Relaxed structures from a DFT study of an adatom of Sb on free-standing monolayer 1T-HfS2

They can include metastable forms and reference structures, such as a clean host or a free molecule. Learned potentials proposed many of the starting structures, and made any amorphous part.

A slab (Hf36S72Sb, charge +2, net moment 1 μB), relaxed in r2SCAN+rVV10:
109
Lattice="21.7999 0 0 -10.8999 18.8793 0 0 0 19" pbc="T T F"
S 1.841 1.062 7.167
S 5.524 1.097 7.224
S 19.938 1.097 7.172
S 3.713 4.235 7.222
S 10.92 16.716 7.177
S 7.259 16.776 7.227
S 9.101 1.07 7.302
S 12.712 1.074 7.308
S 16.321 1.081 7.277
S -0.021 4.153 7.29
S 7.309 4.219 7.308
S 10.914 4.215 7.348
S 18.104 4.229 7.288
S -1.839 7.331 7.312
S 1.816 7.334 7.276
S 5.478 7.347 7.3
S 9.107 7.345 7.348
S -3.654 10.477 7.325
S -0.012 10.48 7.283
S 3.638 10.478 7.279
S 7.286 10.473 7.309
S -5.472 13.622 7.316
S -1.831 13.629 7.284
S 1.808 13.63 7.267
S 5.453 13.62 7.261
S 9.098 13.593 7.28
S 12.714 13.565 7.293
S -7.315 16.785 7.297
S -3.642 16.784 7.28
S -0.008 16.791 7.28
S 3.622 16.79 7.26
S 14.522 4.215 7.352
S 12.721 7.345 7.38
S 16.334 7.341 7.359
S 10.911 10.47 7.354
S 14.524 10.476 7.361
Hf 10.842 18.846 8.387
Hf 3.747 0.07 8.557
Hf 1.934 3.21 8.552
Hf 19.849 3.21 8.632
Hf 12.704 15.585 8.64
Hf 5.526 3.19 8.728
Hf 0.004 6.304 8.712
Hf 3.654 6.34 8.718
Hf -1.811 9.447 8.733
Hf 1.813 9.448 8.707
Hf 5.453 9.451 8.73
Hf -3.624 12.587 8.735
Hf 0 12.586 8.714
Hf 3.623 12.583 8.699
Hf 7.247 12.575 8.715
Hf -5.439 15.731 8.717
Hf -1.812 15.725 8.708
Hf 1.808 15.725 8.7
Hf 5.427 15.72 8.673
Hf 9.049 15.695 8.654
Hf -3.583 18.874 8.721
Hf 0.011 18.876 8.731
Hf 3.614 18.868 8.712
Hf 7.217 18.868 8.651
Hf 16.292 3.145 8.782
Hf 9.111 3.155 8.769
Hf 12.706 3.15 8.784
Hf -3.653 6.336 8.792
Hf 7.289 6.313 8.769
Hf 10.907 6.297 8.815
Hf 14.524 6.297 8.823
Hf 9.081 9.428 8.785
Hf 12.715 9.429 8.824
Hf 16.348 9.439 8.789
Hf -7.24 12.548 8.796
Hf 10.87 12.536 8.786
S 9.145 17.867 10.017
S 0.06 2.049 10.082
S 3.622 2.093 10.073
S 18.196 2.071 10.128
S -1.803 5.197 10.149
S 1.834 5.195 10.102
S 1.816 11.535 10.146
S -0.001 14.684 10.146
S 3.639 14.687 10.13
S 7.272 14.709 10.122
S 10.889 14.722 10.133
S 5.475 17.824 10.12
S -9.097 17.909 10.087
S -5.484 17.871 10.107
S 7.26 2.091 10.172
S 10.899 2.077 10.202
S 14.535 2.066 10.201
S 5.44 5.243 10.17
S 9.073 5.239 10.22
S 12.715 5.23 10.245
S 16.363 5.228 10.224
S -3.613 8.397 10.215
S 0.011 8.371 10.157
S 3.624 8.392 10.16
S 7.248 8.4 10.203
S 10.887 8.396 10.246
S 14.544 8.396 10.249
S -1.809 11.541 10.167
S -5.433 11.55 10.217
S 5.44 11.55 10.157
S 9.056 11.554 10.204
S 12.709 11.555 10.227
S -7.3 14.717 10.156
S -3.644 14.702 10.16
S -1.819 17.823 10.162
S 1.824 17.815 10.156
Sb 0.765 0.446 11.833

A slab (Hf36S72Sb, net moment 1 μB), relaxed in r2SCAN+rVV10:
109
Lattice="21.7999 0 0 -10.8999 18.8793 0 0 0 19" pbc="T T F"
S -3.636 10.487 7.043
S 0 10.482 7.036
S 3.637 10.487 7.043
S -1.82 13.637 7.041
S 1.821 13.637 7.041
S 5.432 1.05 7.127
S 9.079 1.052 7.078
S 12.722 1.052 7.078
S 16.368 1.05 7.127
S 3.666 4.183 7.094
S 7.259 4.184 7.097
S 10.9 4.194 7.078
S 14.542 4.184 7.097
S 18.134 4.183 7.093
S -1.813 7.322 7.07
S 1.813 7.321 7.07
S 5.456 7.335 7.066
S 9.086 7.34 7.071
S 12.714 7.34 7.07
S 16.344 7.335 7.066
S 7.274 10.495 7.06
S 10.9 10.506 7.076
S 14.527 10.495 7.06
S -5.458 13.647 7.066
S 5.459 13.647 7.066
S 9.091 13.66 7.107
S 12.709 13.66 7.107
S -7.283 16.794 7.115
S -3.645 16.784 7.072
S 0 16.784 7.053
S 3.646 16.784 7.072
S 7.284 16.794 7.115
S 0 4.142 7.156
S 1.712 0.985 7.318
S 20.088 0.985 7.317
S 10.901 16.91 7.307
Hf 9.093 3.145 8.518
Hf 12.707 3.145 8.518
Hf 1.914 3.17 8.507
Hf 19.887 3.17 8.507
Hf -3.643 6.32 8.523
Hf 0 6.295 8.54
Hf 3.644 6.32 8.524
Hf 7.273 6.3 8.513
Hf 10.9 6.3 8.514
Hf 14.527 6.3 8.512
Hf -1.817 9.444 8.474
Hf 1.818 9.444 8.474
Hf 9.084 9.447 8.501
Hf 12.716 9.446 8.5
Hf -5.458 9.451 8.484
Hf 5.459 9.451 8.484
Hf -7.268 12.599 8.51
Hf -3.635 12.587 8.483
Hf 0.001 12.587 8.472
Hf 3.636 12.587 8.483
Hf 7.269 12.599 8.511
Hf 10.9 12.592 8.543
Hf -5.459 15.73 8.529
Hf -1.817 15.728 8.488
Hf 1.818 15.728 8.487
Hf 5.459 15.73 8.528
Hf -3.63 18.863 8.518
Hf 0.001 18.872 8.498
Hf 3.631 18.864 8.517
Hf 5.486 3.141 8.581
Hf 16.315 3.141 8.58
Hf 9.097 15.74 8.574
Hf 12.704 15.74 8.575
Hf -7.262 18.871 8.582
Hf 7.263 18.871 8.582
Hf 0.001 0.001 9.054
S -3.633 8.413 9.931
S 0 8.41 9.931
S 3.634 8.413 9.931
S 7.264 8.4 9.937
S 10.9 8.396 9.941
S 14.536 8.4 9.937
S -5.437 11.532 9.929
S -1.811 11.535 9.912
S 1.812 11.535 9.912
S 5.438 11.532 9.929
S -3.616 14.67 9.934
S 0.001 14.673 9.919
S 3.617 14.67 9.933
S -1.804 17.815 9.94
S 1.805 17.815 9.94
S 3.649 2.121 10.023
S 7.292 2.086 9.977
S 10.9 2.088 9.952
S 14.509 2.086 9.977
S 18.151 2.121 10.023
S 9.088 5.247 9.951
S 12.713 5.247 9.951
S -1.844 5.283 9.963
S 1.844 5.282 9.963
S 5.46 5.266 9.966
S 16.34 5.266 9.965
S 9.074 11.527 9.953
S 12.727 11.527 9.953
S -7.234 14.653 9.979
S 7.235 14.653 9.979
S 10.9 14.65 10.017
S -5.406 17.812 9.985
S 5.407 17.812 9.985
S 0 2.388 10.114
S -8.903 17.724 10.131
S 8.904 17.725 10.131
Sb -0.001 0.812 11.964

A slab (Hf36S72Sb, net moment 1 μB), relaxed in r2SCAN+rVV10:
109
Lattice="21.7999 0 0 -10.8999 18.8793 0 0 0 19" pbc="T T F"
S -3.637 10.494 7.048
S -0.002 10.492 7.048
S -1.824 13.645 7.041
S 1.817 13.644 7.045
S -0.002 16.792 7.044
S 5.453 1.091 7.095
S 9.078 1.065 7.066
S 12.723 1.06 7.059
S 16.374 1.052 7.106
S 0.001 4.184 7.12
S 3.623 4.188 7.13
S 7.25 4.203 7.097
S 10.897 4.207 7.069
S 14.547 4.196 7.076
S 18.184 4.186 7.111
S -1.812 7.337 7.072
S 1.81 7.339 7.078
S 5.447 7.345 7.081
S 12.712 7.35 7.071
S 16.352 7.341 7.064
S 9.08 7.351 7.078
S 3.632 10.494 7.057
S 7.269 10.498 7.08
S 10.893 10.509 7.098
S 14.523 10.495 7.069
S 12.688 13.621 7.096
S -5.467 13.656 7.073
S 5.455 13.651 7.073
S 9.091 13.657 7.127
S -3.655 16.796 7.072
S 3.645 16.791 7.066
S 7.284 16.798 7.114
S -7.314 16.816 7.159
S 1.708 0.999 7.32
S 20.093 0.995 7.308
S 10.896 16.912 7.317
Hf 7.293 0.003 8.525
Hf 10.912 0.01 8.483
Hf 14.542 0.003 8.509
Hf 3.7 0.08 8.511
Hf 9.091 3.157 8.512
Hf 12.721 3.152 8.499
Hf 16.353 3.152 8.543
Hf -3.625 6.292 8.515
Hf -0.009 6.295 8.535
Hf 3.619 6.311 8.521
Hf 7.269 6.31 8.519
Hf 10.904 6.298 8.513
Hf 14.537 6.297 8.502
Hf -5.446 9.434 8.488
Hf -1.819 9.445 8.49
Hf 1.81 9.449 8.494
Hf 9.076 9.44 8.519
Hf 12.718 9.439 8.514
Hf 5.442 9.451 8.501
Hf -7.25 12.573 8.526
Hf -3.633 12.591 8.481
Hf -0.001 12.593 8.477
Hf 3.628 12.597 8.491
Hf 7.25 12.599 8.519
Hf 12.687 15.646 8.51
Hf -5.451 15.74 8.543
Hf -1.815 15.739 8.477
Hf 1.817 15.742 8.484
Hf 5.45 15.749 8.527
Hf 18.176 0.016 8.573
Hf 19.982 3.139 8.579
Hf 1.809 3.163 8.585
Hf 5.461 3.188 8.58
Hf 10.876 12.567 8.581
Hf 9.071 15.741 8.58
Hf -0.003 0.007 9.052
S 10.905 2.099 9.936
S 12.718 5.249 9.941
S -3.634 8.412 9.934
S -0.005 8.42 9.94
S 3.626 8.417 9.945
S 14.54 8.396 9.94
S -5.433 11.534 9.935
S 5.43 11.543 9.943
S -1.818 11.551 9.918
S 1.806 11.552 9.924
S -3.618 14.683 9.934
S -0.005 14.69 9.915
S 3.612 14.685 9.935
S -1.799 17.828 9.932
S 1.804 17.831 9.929
S 3.661 2.108 10.025
S 7.29 2.104 9.966
S 14.517 2.102 9.952
S 18.134 2.121 10.018
S -1.83 5.296 9.985
S 1.822 5.298 9.989
S 5.451 5.279 9.979
S 9.087 5.254 9.951
S 16.343 5.265 9.955
S 7.257 8.404 9.954
S 10.899 8.393 9.951
S 9.059 11.53 9.978
S 12.728 11.525 9.967
S -7.249 14.648 9.966
S 7.227 14.664 9.984
S 10.91 14.667 10.024
S -5.404 17.843 9.966
S 5.405 17.826 9.978
S -0.004 2.314 10.136
S -8.833 17.692 10.118
S 8.898 17.735 10.129
Sb -10.204 18.488 11.959

A slab (Hf36S72Sb, net moment 3 μB), relaxed in r2SCAN+rVV10:
109
Lattice="21.7999 0 0 -10.8999 18.8793 0 0 0 19" pbc="T T F"
S 1.819 1.037 6.88
S 5.463 1.046 6.922
S 9.088 1.044 6.947
S 12.713 1.044 6.947
S 16.338 1.046 6.923
S 19.982 1.037 6.881
S 0 4.186 6.881
S 3.691 4.218 6.866
S 7.281 4.196 6.949
S 14.52 4.196 6.949
S 18.11 4.218 6.866
S -1.83 7.339 6.922
S 1.831 7.339 6.921
S 5.467 7.34 6.95
S 16.335 7.34 6.95
S -3.64 10.48 6.948
S 0.001 10.481 6.934
S 3.642 10.48 6.948
S -5.453 13.618 6.949
S -1.817 13.624 6.948
S 1.819 13.624 6.948
S 5.454 13.618 6.949
S 10.901 16.705 6.869
S -7.267 16.755 6.924
S -3.631 16.769 6.935
S 0.001 16.772 6.948
S 3.632 16.77 6.935
S 7.269 16.756 6.924
S 10.901 4.193 6.955
S 9.089 7.336 6.968
S 12.712 7.336 6.968
S 7.274 10.476 6.957
S 10.901 10.474 6.969
S 14.527 10.476 6.957
S 9.086 13.608 6.953
S 12.715 13.608 6.953
Hf 1.907 3.188 8.224
Hf 19.894 3.188 8.225
Hf 10.901 18.767 8.224
Hf 0.001 6.288 8.329
Hf -7.262 18.867 8.33
Hf 7.263 18.867 8.331
Hf 5.479 3.137 8.375
Hf 9.091 3.137 8.391
Hf 12.71 3.137 8.391
Hf 16.322 3.137 8.376
Hf 3.648 6.308 8.375
Hf 7.274 6.287 8.398
Hf 10.901 6.285 8.409
Hf 14.527 6.287 8.398
Hf 18.153 6.308 8.376
Hf -1.815 9.433 8.37
Hf 1.816 9.432 8.37
Hf 5.454 9.435 8.392
Hf 9.086 9.428 8.41
Hf 12.715 9.428 8.41
Hf 16.347 9.435 8.392
Hf -3.632 12.577 8.386
Hf 0.001 12.576 8.383
Hf 3.633 12.577 8.386
Hf 7.265 12.57 8.394
Hf 10.901 12.568 8.402
Hf 14.537 12.57 8.394
Hf -5.446 15.722 8.372
Hf -1.816 15.723 8.383
Hf 1.817 15.723 8.383
Hf 5.448 15.722 8.372
Hf 9.07 15.698 8.379
Hf 12.731 15.698 8.379
Hf -3.631 18.867 8.37
Hf 0.001 18.868 8.385
Hf 3.632 18.867 8.37
S 0.001 2.088 9.693
S 3.601 2.1 9.759
S 7.259 2.084 9.825
S 10.901 2.082 9.828
S 14.542 2.083 9.825
S 18.2 2.1 9.759
S -1.81 5.2 9.759
S 1.811 5.2 9.758
S 5.441 5.229 9.816
S 9.081 5.229 9.838
S 12.72 5.229 9.838
S 16.36 5.229 9.816
S -3.624 8.375 9.825
S 0.001 8.358 9.796
S 3.626 8.375 9.825
S 7.261 8.381 9.839
S 14.54 8.381 9.839
S -5.444 11.53 9.83
S -1.814 11.521 9.818
S 1.815 11.521 9.818
S 5.445 11.53 9.83
S 9.08 11.532 9.841
S 12.721 11.532 9.841
S -7.266 14.683 9.828
S -3.637 14.678 9.818
S 0.001 14.674 9.824
S 3.638 14.678 9.818
S 7.268 14.683 9.828
S 10.901 14.685 9.82
S -9.11 17.844 9.761
S -5.469 17.832 9.798
S -1.822 17.822 9.818
S 1.823 17.822 9.818
S 5.47 17.832 9.798
S 9.111 17.844 9.761
S 10.901 8.38 9.853
Sb 0.007 2.06 12.134

A slab (Hf36S72Sb, charge +1), relaxed in r2SCAN+rVV10:
109
Lattice="21.7999 0 0 -10.8999 18.8793 0 0 0 19" pbc="T T F"
S 5.494 1.085 7.17
S 9.093 1.062 7.188
S 12.717 1.07 7.196
S 16.343 1.076 7.226
S 3.686 4.215 7.17
S 7.299 4.214 7.193
S 10.925 4.217 7.22
S 1.796 7.319 7.211
S 5.466 7.344 7.189
S 9.114 7.354 7.221
S -0.023 10.469 7.202
S 3.624 10.472 7.174
S 7.285 10.479 7.197
S -1.845 13.624 7.202
S 1.794 13.622 7.166
S 5.446 13.62 7.162
S 9.104 13.615 7.227
S -3.664 16.775 7.211
S -0.02 16.782 7.174
S 3.618 16.785 7.162
S 7.26 16.777 7.167
S 1.727 0.997 7.341
S -0.025 4.136 7.304
S 14.557 4.207 7.267
S 18.164 4.178 7.29
S -1.826 7.311 7.269
S 16.361 7.332 7.285
S 12.739 7.356 7.27
S -3.65 10.479 7.252
S 10.921 10.504 7.268
S 14.53 10.503 7.285
S -5.482 13.642 7.269
S 12.699 13.641 7.29
S -7.33 16.79 7.304
S 20.042 1.024 7.35
S 10.908 16.844 7.351
Hf 3.723 0.083 8.557
Hf 1.933 3.181 8.557
Hf 9.114 3.156 8.637
Hf 3.649 6.33 8.635
Hf 7.29 6.315 8.637
Hf 1.812 9.441 8.622
Hf 5.452 9.448 8.613
Hf -0.007 12.582 8.625
Hf 3.619 12.58 8.595
Hf 7.244 12.58 8.62
Hf -1.818 15.728 8.622
Hf 1.804 15.724 8.595
Hf 5.426 15.719 8.592
Hf 9.04 15.704 8.633
Hf -3.593 18.875 8.635
Hf 0.009 18.877 8.612
Hf 3.617 18.863 8.619
Hf 7.221 18.855 8.632
Hf 12.716 3.148 8.665
Hf 16.317 3.135 8.737
Hf 19.894 3.15 8.701
Hf 5.523 3.189 8.651
Hf -3.634 6.311 8.743
Hf 0.011 6.285 8.7
Hf 10.911 6.3 8.684
Hf 14.533 6.295 8.721
Hf -5.451 9.439 8.706
Hf -1.814 9.437 8.669
Hf 9.083 9.439 8.667
Hf 12.718 9.438 8.722
Hf -7.251 12.576 8.743
Hf -3.634 12.589 8.67
Hf 10.874 12.563 8.738
Hf -5.451 15.746 8.7
Hf 12.676 15.653 8.701
Hf 10.803 18.822 8.94
S 5.428 11.538 10.05
S 3.616 14.674 10.031
S 1.806 17.812 10.049
S 3.685 2.127 10.062
S 7.291 2.104 10.072
S 10.899 2.083 10.079
S 14.509 2.059 10.112
S 1.869 5.24 10.074
S 9.082 5.244 10.088
S 12.708 5.231 10.127
S 5.467 5.262 10.072
S -3.62 8.402 10.146
S 0.017 8.394 10.1
S 3.638 8.402 10.064
S 7.253 8.397 10.08
S 10.884 8.391 10.128
S -5.434 11.543 10.146
S -1.807 11.543 10.091
S 1.815 11.537 10.052
S 9.038 11.536 10.113
S -3.622 14.697 10.1
S -0.001 14.684 10.051
S 7.219 14.666 10.06
S 8.9 17.725 10.147
S -1.805 17.829 10.063
S 5.41 17.798 10.059
S -5.428 17.878 10.074
S 18.152 2.061 10.151
S 0.137 2.216 10.237
S -1.805 5.229 10.152
S 16.348 5.236 10.16
S 14.538 8.394 10.154
S 12.708 11.54 10.161
S -7.274 14.701 10.152
S 10.862 14.691 10.151
S -8.911 17.891 10.237
Sb 0.67 0.386 11.838

A slab (Hf36S72Sb, charge +1, net moment 2 μB), relaxed in r2SCAN+rVV10:
109
Lattice="21.7999 0 0 -10.8999 18.8793 0 0 0 19" pbc="T T F"
S 1.806 1.053 6.871
S 5.505 1.1 6.874
S 9.089 1.074 6.946
S 16.325 1.074 6.948
S 19.908 1.1 6.876
S -0.025 4.214 6.915
S 3.638 4.214 6.914
S 7.274 4.217 6.947
S 18.139 4.216 6.948
S -1.837 7.354 6.938
S 1.806 7.357 6.923
S 5.45 7.354 6.937
S -3.649 10.493 6.937
S -0.012 10.501 6.93
S 3.625 10.501 6.93
S 7.263 10.494 6.937
S 10.892 10.483 6.945
S 14.522 10.483 6.945
S -5.463 13.633 6.911
S -1.825 13.648 6.921
S 5.438 13.648 6.922
S 9.076 13.634 6.912
S 12.706 13.574 6.872
S 1.807 13.651 6.93
S -7.284 16.801 6.867
S -3.631 16.806 6.912
S -0.005 16.805 6.937
S 3.619 16.805 6.938
S 7.244 16.807 6.914
S 10.897 16.801 6.869
S 12.707 1.073 6.958
S 10.896 4.212 6.969
S 14.518 4.212 6.97
S 12.707 7.348 6.968
S 16.331 7.35 6.957
S 9.082 7.35 6.956
Hf 3.719 0.068 8.205
Hf 21.694 0.069 8.208
Hf 12.707 15.637 8.202
Hf 1.807 3.171 8.318
Hf -5.45 15.74 8.316
Hf 9.064 15.741 8.317
Hf 7.296 0.012 8.372
Hf 10.901 0.015 8.387
Hf 14.513 0.015 8.388
Hf 18.118 0.012 8.374
Hf -1.845 3.195 8.374
Hf 5.459 3.195 8.373
Hf 9.084 3.166 8.4
Hf 12.707 3.163 8.412
Hf 16.33 3.166 8.402
Hf -0.008 6.316 8.356
Hf 3.621 6.316 8.355
Hf 7.263 6.316 8.386
Hf 10.893 6.305 8.411
Hf 14.52 6.305 8.411
Hf 18.15 6.316 8.388
Hf 9.069 9.443 8.386
Hf 12.707 9.442 8.398
Hf 16.344 9.443 8.386
Hf -1.824 9.455 8.369
Hf 1.807 9.457 8.364
Hf 5.437 9.455 8.369
Hf -7.256 12.567 8.37
Hf -3.634 12.597 8.353
Hf -0.007 12.598 8.364
Hf 3.62 12.598 8.364
Hf 7.248 12.597 8.354
Hf 10.869 12.567 8.37
Hf -1.82 15.74 8.353
Hf 1.807 15.743 8.37
Hf 5.433 15.74 8.355
S -0.002 2.074 9.747
S 3.615 2.074 9.745
S -7.305 14.723 9.743
S 10.919 14.723 9.744
S -9.093 17.843 9.687
S -5.496 17.855 9.744
S 9.109 17.855 9.747
S 7.246 2.105 9.81
S 10.887 2.104 9.837
S 14.526 2.104 9.838
S 18.168 2.105 9.812
S 1.807 5.237 9.782
S -1.815 5.257 9.813
S 5.429 5.257 9.812
S 9.066 5.259 9.836
S 12.706 5.258 9.849
S 16.347 5.26 9.838
S -3.636 8.409 9.821
S -0.006 8.4 9.802
S 3.62 8.4 9.802
S 7.25 8.409 9.821
S 10.885 8.411 9.835
S 14.528 8.412 9.836
S -5.456 11.562 9.81
S -1.829 11.557 9.801
S 1.807 11.551 9.802
S 5.443 11.557 9.801
S 9.069 11.562 9.81
S 12.707 11.564 9.808
S -3.662 14.708 9.78
S -0.016 14.697 9.801
S 3.629 14.697 9.802
S 7.276 14.708 9.781
S -1.834 17.834 9.811
S 1.806 17.836 9.822
S 5.446 17.835 9.813
Sb -9.092 17.825 12.133

A slab (Hf36S72Sb, charge +2, net moment 1 μB), relaxed in HSE06:
109
Lattice="21.8967 0 0 -10.9484 18.9631 0 0 0 19" pbc="T T F"
S 1.852 1.07 7.17
S 5.547 1.104 7.225
S 20.026 1.107 7.177
S 3.728 4.254 7.227
S 10.97 16.791 7.175
S 7.291 16.852 7.229
S 9.14 1.073 7.296
S 12.77 1.075 7.301
S 16.395 1.086 7.276
S -0.02 4.166 7.304
S 7.338 4.238 7.302
S 10.961 4.232 7.335
S 14.589 4.231 7.342
S 18.186 4.247 7.288
S -1.844 7.362 7.315
S 1.822 7.366 7.282
S 5.499 7.38 7.299
S 9.145 7.377 7.335
S 16.41 7.372 7.35
S -3.666 10.524 7.319
S -0.01 10.527 7.286
S 3.652 10.525 7.283
S 7.315 10.521 7.302
S 10.958 10.518 7.34
S 14.59 10.524 7.348
S 12.771 13.626 7.284
S -5.495 13.685 7.311
S -1.836 13.69 7.284
S 1.816 13.69 7.273
S 5.474 13.682 7.263
S 9.137 13.656 7.275
S -7.352 16.864 7.301
S -3.658 16.859 7.278
S -0.007 16.863 7.279
S 3.638 16.863 7.262
S 12.778 7.377 7.364
Hf 10.892 18.931 8.382
Hf 3.766 0.074 8.557
Hf 1.947 3.224 8.559
Hf 19.93 3.228 8.636
Hf 12.76 15.646 8.633
Hf 9.089 15.765 8.648
Hf 7.249 18.953 8.648
Hf 5.553 3.206 8.725
Hf 0.004 6.33 8.715
Hf 3.671 6.369 8.718
Hf -1.819 9.489 8.73
Hf 1.82 9.49 8.708
Hf 5.477 9.494 8.725
Hf -3.64 12.644 8.727
Hf -0.001 12.642 8.715
Hf 3.638 12.639 8.701
Hf 7.279 12.631 8.706
Hf -5.464 15.802 8.71
Hf -1.82 15.795 8.704
Hf 1.816 15.795 8.7
Hf 5.452 15.79 8.672
Hf -3.597 18.958 8.714
Hf 0.012 18.959 8.722
Hf 3.63 18.952 8.707
Hf 9.153 3.169 8.757
Hf 12.761 3.164 8.769
Hf 16.36 3.16 8.774
Hf 7.321 6.342 8.758
Hf 10.955 6.325 8.795
Hf 14.587 6.326 8.805
Hf -3.671 6.366 8.787
Hf 9.12 9.469 8.769
Hf 12.772 9.469 8.804
Hf 16.421 9.481 8.773
Hf -7.271 12.601 8.783
Hf 10.917 12.588 8.771
S 9.189 17.947 10.007
S 0.066 2.045 10.083
S 3.643 2.103 10.071
S 18.272 2.081 10.123
S -1.817 5.222 10.148
S 1.845 5.22 10.101
S 1.824 11.586 10.143
S 5.468 11.601 10.149
S -7.334 14.779 10.143
S -3.662 14.767 10.149
S -0.003 14.751 10.141
S 3.656 14.754 10.126
S 7.307 14.772 10.113
S 10.938 14.783 10.121
S -5.505 17.95 10.098
S 1.831 17.898 10.147
S 5.498 17.905 10.113
S -9.144 17.998 10.082
S 7.298 2.101 10.161
S 10.948 2.09 10.186
S 14.596 2.078 10.188
S 5.47 5.269 10.163
S 9.117 5.264 10.202
S 12.771 5.255 10.223
S 16.43 5.254 10.21
S -3.634 8.437 10.204
S 0.008 8.409 10.154
S 3.644 8.43 10.156
S 7.285 8.437 10.188
S 10.937 8.433 10.223
S 14.606 8.434 10.228
S -5.459 11.599 10.201
S -1.821 11.592 10.159
S 9.098 11.602 10.187
S 12.765 11.603 10.207
S -1.826 17.904 10.152
Sb 0.772 0.445 11.83

A slab (Hf36S72Sb, charge +1, net moment 2 μB), relaxed in HSE06:
109
Lattice="21.8967 0 0 -10.9484 18.9631 0 0 0 19" pbc="T T F"
S 1.825 1.035 6.862
S 5.533 1.087 6.855
S 9.137 1.064 6.915
S 12.774 1.064 6.923
S 16.41 1.064 6.916
S 20.014 1.086 6.855
S -0.014 4.215 6.886
S 3.664 4.215 6.886
S 7.315 4.22 6.916
S 10.954 4.217 6.936
S 14.593 4.217 6.936
S 18.232 4.219 6.915
S -1.835 7.372 6.904
S 1.825 7.375 6.889
S 5.485 7.372 6.904
S 9.133 7.369 6.924
S 12.773 7.368 6.937
S 16.414 7.369 6.923
S -3.656 10.527 6.904
S -0.002 10.533 6.895
S 3.652 10.533 6.896
S 7.306 10.527 6.905
S 10.951 10.518 6.917
S 14.595 10.518 6.916
S 12.773 13.626 6.856
S -5.48 13.682 6.887
S -1.824 13.694 6.889
S 1.825 13.697 6.895
S 5.474 13.695 6.89
S 9.13 13.682 6.888
S -7.314 16.864 6.86
S -3.64 16.867 6.886
S 0.004 16.865 6.904
S 3.647 16.865 6.904
S 7.291 16.867 6.887
S 10.964 16.864 6.862
Hf 3.747 0.055 8.199
Hf 21.8 0.056 8.2
Hf 12.774 15.69 8.198
Hf 7.341 -0.001 8.342
Hf 10.96 0.001 8.349
Hf 14.587 0.001 8.35
Hf 18.206 -0.001 8.342
Hf -1.845 3.196 8.342
Hf 1.825 3.171 8.289
Hf 5.494 3.196 8.342
Hf -3.656 6.33 8.349
Hf 0.003 6.33 8.319
Hf 3.648 6.33 8.319
Hf -5.469 9.47 8.35
Hf -1.821 9.483 8.331
Hf 1.825 9.485 8.326
Hf 5.472 9.483 8.332
Hf -7.277 12.606 8.343
Hf -3.64 12.638 8.32
Hf 0.004 12.64 8.326
Hf 3.647 12.64 8.326
Hf 7.29 12.639 8.321
Hf 10.928 12.606 8.344
Hf -5.464 15.796 8.289
Hf -1.817 15.795 8.319
Hf 1.825 15.799 8.331
Hf 5.467 15.795 8.32
Hf 9.114 15.796 8.29
Hf 9.135 3.166 8.365
Hf 12.773 3.163 8.374
Hf 16.412 3.166 8.365
Hf 7.306 6.33 8.35
Hf 10.952 6.319 8.374
Hf 14.595 6.319 8.374
Hf 9.119 9.471 8.351
Hf 12.773 9.468 8.366
S 0.005 2.078 9.72
S 3.644 2.077 9.719
S 1.825 5.249 9.745
S -7.321 14.768 9.719
S -3.664 14.757 9.745
S 7.314 14.758 9.746
S 10.971 14.768 9.72
S -9.123 17.909 9.689
S -5.501 17.919 9.719
S 9.151 17.919 9.72
S 7.291 2.102 9.775
S 10.947 2.099 9.796
S 14.6 2.099 9.797
S 18.256 2.102 9.775
S -1.814 5.269 9.774
S 5.464 5.269 9.774
S 9.116 5.269 9.797
S 12.773 5.267 9.809
S 16.431 5.269 9.797
S -3.641 8.432 9.78
S 0.004 8.424 9.76
S 3.646 8.424 9.76
S 7.291 8.432 9.781
S 10.943 8.433 9.798
S 14.604 8.433 9.797
S -5.466 11.596 9.774
S -1.826 11.593 9.76
S 1.825 11.588 9.761
S 5.475 11.593 9.761
S 9.117 11.596 9.775
S 12.774 11.597 9.776
S -0.005 14.747 9.76
S 3.654 14.747 9.761
S -1.827 17.899 9.773
S 1.825 17.9 9.78
S 5.478 17.899 9.774
Sb -9.133 17.93 12.145
